Relaxed point defects in ZnTiO3 (R3c)

Each is one defect in a periodic cell, named by the atoms that it adds and removes. Nearby atoms may have rearranged, and its site needn't be the most stable one. Unless it was free, the lattice is the bulk crystal's, which may come from another functional.

V in place of one Ti atom (O48Ti15VZn16, charge +1), loosely relaxed in HSE06:
80
Lattice="-5.0826 -8.8034 0 -10.1652 0 0 -5.0826 -2.9345 -9.1681" pbc="T T T"
Zn -12.704 -7.333 -9.166
Zn -7.629 -7.338 -9.166
Zn -10.164 -2.939 -9.166
Zn -5.084 -2.934 -9.164
Ti -17.803 -10.274 -8.41
Ti -12.701 -10.277 -8.411
Ti -15.25 -5.857 -8.411
Ti -10.167 -5.868 -8.448
O -9.161 -7.157 -7.568
O -11.785 -6.093 -7.568
O -9.552 -4.355 -7.565
O -14.33 -10.476 -7.547
O -9.272 -10.488 -7.537
O -17.158 -8.763 -7.547
O -12.056 -8.778 -7.537
O -14.258 -7.169 -7.548
O -6.702 -6.05 -7.539
O -14.617 -4.333 -7.532
O -11.741 -2.778 -7.539
O -6.61 -2.782 -7.537
Zn -15.249 -8.803 -6.879
Zn -10.142 -8.779 -6.918
Zn -12.699 -4.435 -6.92
Zn -7.657 -4.392 -6.92
Ti -12.71 -7.351 -6.138
Ti -7.616 -7.336 -6.138
Ti -10.176 -2.929 -6.138
V -5.082 -2.937 -6.099
O -10.799 -10.343 -5.31
O -15.891 -10.233 -5.261
O -13.69 -8.646 -5.261
O -8.63 -8.643 -5.275
O -11.069 -7.561 -5.27
O -16.162 -7.533 -5.264
O -13.334 -5.811 -5.276
O -8.246 -5.807 -5.265
O -11.18 -4.24 -5.266
O -5.975 -4.181 -5.314
O -8.53 -3.152 -5.279
O -13.721 -3.082 -5.316
Zn -7.618 -10.246 -4.551
Zn -15.228 -5.887 -4.554
Zn -10.165 -5.871 -4.617
Zn -7.649 -1.475 -4.553
Ti -15.249 -8.803 -3.836
Ti -10.144 -8.754 -3.827
Ti -12.677 -4.446 -3.825
Ti -7.681 -4.404 -3.827
O -11.786 -9.015 -3.006
O -6.71 -8.998 -2.969
O -14.605 -7.297 -2.968
O -9.513 -7.286 -2.955
O -11.719 -5.726 -2.958
O -6.629 -5.696 -3.007
O -9.267 -4.596 -2.958
O -4.164 -4.602 -2.998
O -12.081 -2.893 -3.004
O -6.988 -2.896 -2.995
O -9.183 -1.311 -2.97
O -4.097 -1.303 -2.997
Zn -12.709 -7.364 -2.272
Zn -7.6 -7.322 -2.273
Zn -10.189 -2.92 -2.273
Zn -5.082 -2.935 -2.31
Ti -10.167 -5.871 -1.51
Ti -5.079 -5.87 -1.549
Ti -7.627 -1.475 -1.549
Ti -2.547 -1.467 -1.547
O -13.341 -8.763 -0.679
O -8.256 -8.769 -0.666
O -11.152 -7.183 -0.664
O -6.074 -7.172 -0.682
O -13.629 -6.074 -0.67
O -8.535 -6.067 -0.668
O -10.809 -4.36 -0.663
O -5.721 -4.36 -0.691
O -8.611 -2.767 -0.668
O -3.528 -2.776 -0.691
O -11.082 -1.671 -0.683
O -5.997 -1.668 -0.694

V in place of one Ti atom (O48Ti15VZn16, atomic moments summing to 0.9 μB), loosely relaxed in HSE06:
80
Lattice="-5.0826 -8.8034 0 -10.1652 0 0 -5.0826 -2.9345 -9.1681" pbc="T T T"
Zn -12.708 -7.334 -9.167
Ti -17.791 -10.271 -8.425
Ti -12.706 -10.274 -8.424
Ti -15.255 -5.857 -8.419
Ti -10.171 -5.854 -8.427
O -14.33 -10.468 -7.558
O -17.148 -8.761 -7.555
O -12.056 -8.772 -7.552
O -14.255 -7.17 -7.558
O -9.168 -7.164 -7.567
O -9.519 -4.358 -7.552
O -11.715 -2.774 -7.566
O -9.238 -10.47 -7.536
O -11.79 -6.058 -7.549
O -6.705 -6.073 -7.549
O -14.633 -4.336 -7.543
O -6.636 -2.783 -7.541
Zn -15.246 -8.801 -6.877
Zn -10.148 -8.784 -6.909
Zn -12.727 -4.385 -6.859
Zn -7.617 -4.407 -6.855
V -5.121 -2.898 -6.162
Ti -12.707 -7.347 -6.135
Ti -7.624 -7.339 -6.136
Ti -10.167 -2.935 -6.135
O -10.799 -10.314 -5.279
O -15.895 -10.228 -5.264
O -13.692 -8.652 -5.268
O -8.624 -8.655 -5.277
O -11.067 -7.564 -5.273
O -16.166 -7.535 -5.264
O -13.337 -5.851 -5.253
O -8.275 -5.842 -5.253
O -6.087 -4.26 -5.269
O -11.154 -4.237 -5.267
O -13.629 -3.175 -5.262
O -8.548 -3.132 -5.258
Zn -10.184 -5.863 -4.579
Zn -5.081 -5.853 -4.599
Zn -12.728 -1.496 -4.627
Zn -7.642 -1.47 -4.555
Ti -12.732 -4.386 -3.854
Ti -7.607 -4.404 -3.853
Ti -15.262 -8.798 -3.841
Ti -10.146 -8.78 -3.834
O -11.789 -9.006 -2.996
O -6.711 -8.999 -2.969
O -14.61 -7.296 -2.97
O -9.517 -7.304 -2.959
O -11.708 -5.707 -2.984
O -6.635 -5.71 -2.964
O -9.242 -4.606 -2.97
O -4.166 -4.606 -2.954
O -12.068 -2.892 -2.973
O -6.987 -2.892 -2.971
O -9.183 -1.305 -2.969
O -4.094 -1.307 -2.985
Zn -12.702 -7.329 -2.305
Zn -7.614 -7.332 -2.274
Zn -10.162 -2.94 -2.306
Zn -5.083 -2.928 -2.299
Ti -7.626 -1.469 -1.55
Ti -2.539 -1.472 -1.558
Ti -10.17 -5.857 -1.548
Ti -5.081 -5.867 -1.549
O -13.342 -8.759 -0.68
O -8.257 -8.763 -0.675
O -11.149 -7.171 -0.686
O -6.064 -7.18 -0.671
O -13.622 -6.073 -0.675
O -8.537 -6.069 -0.676
O -10.804 -4.353 -0.674
O -5.723 -4.362 -0.674
O -8.608 -2.765 -0.671
O -3.528 -2.771 -0.688
O -11.08 -1.669 -0.681
O -5.993 -1.663 -0.686
Zn -10.163 -8.796 -0.001
Zn -2.548 -4.4 -0.003
Zn -10.162 -0.004 -0.007

V in place of one Ti atom (O48Ti15VZn16, charge -1, atomic moments summing to 1.9 μB), loosely relaxed in HSE06:
80
Lattice="-5.0826 -8.8034 0 -10.1652 0 0 -5.0826 -2.9345 -9.1681" pbc="T T T"
Ti -17.787 -10.267 -8.438
Ti -12.711 -10.27 -8.439
Ti -15.252 -5.874 -8.438
Ti -10.168 -5.869 -8.415
O -14.337 -10.467 -7.559
O -9.228 -10.453 -7.56
O -17.146 -8.759 -7.557
O -12.077 -8.753 -7.562
O -14.261 -7.178 -7.56
O -9.191 -7.19 -7.551
O -6.711 -6.075 -7.562
O -11.794 -6.048 -7.55
O -14.609 -4.378 -7.562
O -11.709 -2.774 -7.564
O -6.663 -2.768 -7.564
O -9.51 -4.368 -7.548
Zn -15.247 -8.802 -6.878
Zn -10.183 -8.827 -6.85
Zn -12.724 -4.375 -6.849
Zn -7.598 -4.402 -6.844
V -5.09 -2.932 -6.215
Ti -12.705 -7.331 -6.135
Ti -7.631 -7.337 -6.134
Ti -10.163 -2.939 -6.136
O -15.887 -10.231 -5.261
O -13.694 -8.643 -5.267
O -8.594 -8.644 -5.255
O -16.162 -7.539 -5.265
O -11.086 -7.519 -5.264
O -13.353 -5.843 -5.251
O -8.278 -5.847 -5.258
O -11.132 -4.243 -5.262
O -8.546 -3.124 -5.255
O -10.81 -10.166 -5.234
O -6.126 -4.28 -5.226
O -13.562 -3.171 -5.223
Zn -12.689 -10.272 -4.612
Zn -10.168 -5.867 -4.551
Zn -5.091 -5.854 -4.613
Zn -12.719 -1.485 -4.616
Ti -10.19 -8.845 -3.863
Ti -12.734 -4.355 -3.868
Ti -7.572 -4.406 -3.865
Ti -15.251 -8.803 -3.845
O -6.705 -8.999 -2.97
O -14.608 -7.299 -2.968
O -9.538 -7.305 -2.979
O -11.716 -5.697 -2.982
O -9.238 -4.607 -2.982
O -4.171 -4.603 -2.954
O -6.984 -2.891 -2.955
O -9.179 -1.307 -2.973
O -4.092 -1.312 -2.959
O -11.799 -8.994 -2.948
O -6.639 -5.724 -2.94
O -12.056 -2.89 -2.94
Zn -12.699 -7.31 -2.308
Zn -7.651 -7.343 -2.303
Zn -10.146 -2.953 -2.311
Zn -5.084 -2.934 -2.29
Ti -10.169 -5.867 -1.589
Ti -5.091 -5.867 -1.556
Ti -7.622 -1.464 -1.555
Ti -2.539 -1.474 -1.556
O -13.349 -8.768 -0.672
O -8.266 -8.764 -0.682
O -11.149 -7.171 -0.69
O -6.063 -7.179 -0.67
O -13.621 -6.071 -0.683
O -8.544 -6.072 -0.691
O -10.804 -4.364 -0.684
O -5.725 -4.364 -0.669
O -8.607 -2.774 -0.684
O -3.525 -2.776 -0.674
O -11.08 -1.664 -0.674
O -5.996 -1.666 -0.674
Zn -15.247 -8.804 -0.008
Zn -10.167 -8.795 -0.005
Zn -12.705 -4.407 -0.006
Zn -7.633 -4.407 -0.005

V in place of one Ti atom (O48Ti15VZn16, charge -2, atomic moments summing to 2.7 μB), relaxed in HSE06:
80
Lattice="-5.0826 -8.8034 0 -10.1652 0 0 -5.0826 -2.9345 -9.1681" pbc="T T T"
Zn -5.084 -2.935 -9.148
Ti -17.79 -10.26 -8.443
Ti -12.714 -10.274 -8.445
Ti -15.247 -5.874 -8.442
Ti -10.167 -5.869 -8.402
O -14.352 -10.468 -7.563
O -9.217 -10.417 -7.59
O -17.138 -8.748 -7.561
O -12.075 -8.75 -7.562
O -14.255 -7.193 -7.566
O -6.718 -6.077 -7.564
O -14.58 -4.415 -7.594
O -11.707 -2.777 -7.564
O -6.701 -2.774 -7.594
O -9.196 -7.194 -7.548
O -11.797 -6.044 -7.548
O -9.503 -4.37 -7.546
Zn -15.246 -8.803 -6.888
Zn -10.192 -8.836 -6.834
Zn -12.725 -4.364 -6.835
Zn -7.585 -4.407 -6.829
V -5.085 -2.934 -6.262
Ti -12.706 -7.332 -6.134
Ti -7.631 -7.341 -6.134
Ti -10.163 -2.938 -6.136
O -15.886 -10.229 -5.258
O -13.696 -8.644 -5.262
O -8.589 -8.646 -5.257
O -16.159 -7.54 -5.263
O -11.094 -7.494 -5.26
O -8.291 -5.863 -5.257
O -13.356 -5.844 -5.257
O -11.112 -4.248 -5.259
O -8.548 -3.119 -5.26
O -10.828 -10.093 -5.203
O -6.175 -4.328 -5.202
O -13.5 -3.185 -5.199
Zn -7.64 -10.279 -4.615
Zn -15.246 -5.854 -4.618
Zn -7.614 -1.478 -4.615
Zn -10.165 -5.866 -4.529
Ti -10.219 -8.868 -3.875
Ti -7.543 -4.41 -3.876
Ti -12.74 -4.326 -3.878
Ti -15.25 -8.803 -3.843
O -6.706 -8.999 -2.97
O -14.607 -7.3 -2.969
O -9.539 -7.294 -2.982
O -11.711 -5.699 -2.984
O -9.245 -4.612 -2.986
O -4.182 -4.606 -2.955
O -6.978 -2.88 -2.957
O -9.181 -1.308 -2.973
O -4.086 -1.317 -2.959
O -11.809 -8.986 -2.915
O -6.641 -5.733 -2.915
O -12.047 -2.885 -2.914
Zn -12.697 -7.292 -2.312
Zn -7.666 -7.348 -2.311
Zn -10.135 -2.965 -2.313
Zn -5.081 -2.933 -2.3
Ti -10.167 -5.872 -1.609
Ti -5.095 -5.866 -1.554
Ti -2.54 -1.48 -1.552
Ti -7.619 -1.461 -1.549
O -13.356 -8.774 -0.666
O -8.277 -8.757 -0.697
O -11.151 -7.172 -0.691
O -6.057 -7.18 -0.665
O -13.608 -6.064 -0.7
O -8.542 -6.072 -0.695
O -10.8 -4.362 -0.692
O -5.723 -4.36 -0.665
O -8.608 -2.791 -0.7
O -3.53 -2.777 -0.668
O -11.082 -1.655 -0.672
O -5.995 -1.669 -0.669
Zn -10.173 -8.791 -0.001
Zn -12.693 -4.402 -0.004
Zn -7.633 -4.417 -0.001
